Relaxed crystal structures

As5Te7I (Cm), relaxed in r2SCAN+D3:
{"group": "Cm", "cell": {"a": 14.58, "b": 3.979, "c": 14.421, "beta": 109.35}, "sites": [["As", "2a", 0, 0, 0], ["As", "2a", 0.0371, 0, 0.6232], ["As", "2a", 0.3006, 0, 0.7436], ["As", "2a", 0.3533, 0, 0.414], ["As", "2a", 0.6851, 0, 0.2014], ["Te", "2a", 0.1579, 0, 0.3314], ["Te", "2a", 0.1925, 0, 0.0579], ["Te", "2a", 0.4684, 0, 0.1121], ["Te", "2a", 0.5739, 0, 0.5146], ["Te", "2a", 0.7632, 0, 0.8509], ["Te", "2a", 0.8451, 0, 0.5601], ["Te", "2a", 0.8821, 0, 0.288], ["I", "2a", 0.4954, 0, 0.8082]]}

BiTeI (P3m1), relaxed in r2SCAN+D3:
{"group": "P3m1", "cell": {"a": 4.363, "c": 7.025}, "sites": [["Bi", "1a", 0, 0, 0], ["Te", "1c", "2/3", "1/3", 0.7585], ["I", "1b", "1/3", "2/3", 0.2986]]}

CuTe2I (P21/c), relaxed in r2SCAN+D3:
{"group": "P2_1/c", "cell": {"a": 8.643, "b": 5.041, "c": 16.404, "beta": 135.27}, "sites": [["Cu", "4e", 0.3108, 0.8569, 0.2506], ["Te", "4e", 0.2872, 0.2045, 0.3533], ["Te", "4e", 0.0103, 0.5085, 0.1462], ["I", "4e", 0.6853, 0.6044, 0.3897]]}

AgTe2I (P21/c), relaxed in r2SCAN+D3:
{"group": "P2_1/c", "cell": {"a": 9.136, "b": 4.82, "c": 17.23, "beta": 134.66}, "sites": [["Ag", "4e", 0.3149, 0.9076, 0.2569], ["Te", "4e", 0.2679, 0.3003, 0.357], ["Te", "4e", 0.0008, 0.5067, 0.1454], ["I", "4e", 0.7038, 0.6506, 0.4022]]}

AgTe3I (Pmna), relaxed in r2SCAN+D3:
{"group": "Pmna", "cell": {"a": 16.326, "b": 4.755, "c": 8.84}, "sites": [["Ag", "4g", 0.25, 0.2024, 0.25], ["Te", "8i", 0.1256, 0.8583, 0.1382], ["Te", "4h", 0, 0.1331, 0.2828], ["I", "4f", 0.3251, 0.5, 0]]}

BiTeI (P63mc), relaxed in r2SCAN+D3:
{"group": "P6_3mc", "cell": {"a": 4.356, "c": 14.204}, "sites": [["Te", "2a", 0, 0, 0], ["Bi", "2b", "2/3", "1/3", 0.1199], ["I", "2b", "1/3", "2/3", 0.2676]]}

BiTeI (Pnma), relaxed in r2SCAN+D3:
{"group": "Pnma", "cell": {"a": 9.129, "b": 4.362, "c": 11.243}, "sites": [["Bi", "4c", 0.1196, 0.25, 0.135], ["Te", "4c", 0.8183, 0.25, 0.0467], ["I", "4c", 0.5224, 0.25, 0.82]]}

ScTeI (Pmmn), relaxed in r2SCAN+D3:
{"group": "Pmmn", "origin": 2, "cell": {"a": 4.082, "b": 5.819, "c": 8.505}, "sites": [["Sc", "2b", 0.25, 0.75, 0.1287], ["Te", "2a", 0.25, 0.25, 0.1151], ["I", "2a", 0.25, 0.25, 0.6313]]}

CuTe2I (C2221), relaxed in r2SCAN+D3:
{"group": "C222_1", "cell": {"a": 8.741, "b": 12.703, "c": 4.748}, "sites": [["Cu", "4a", 0.1925, 0, 0], ["Te", "8c", 0.1472, 0.4024, 0.8686], ["I", "4b", 0, 0.8695, 0.25]]}
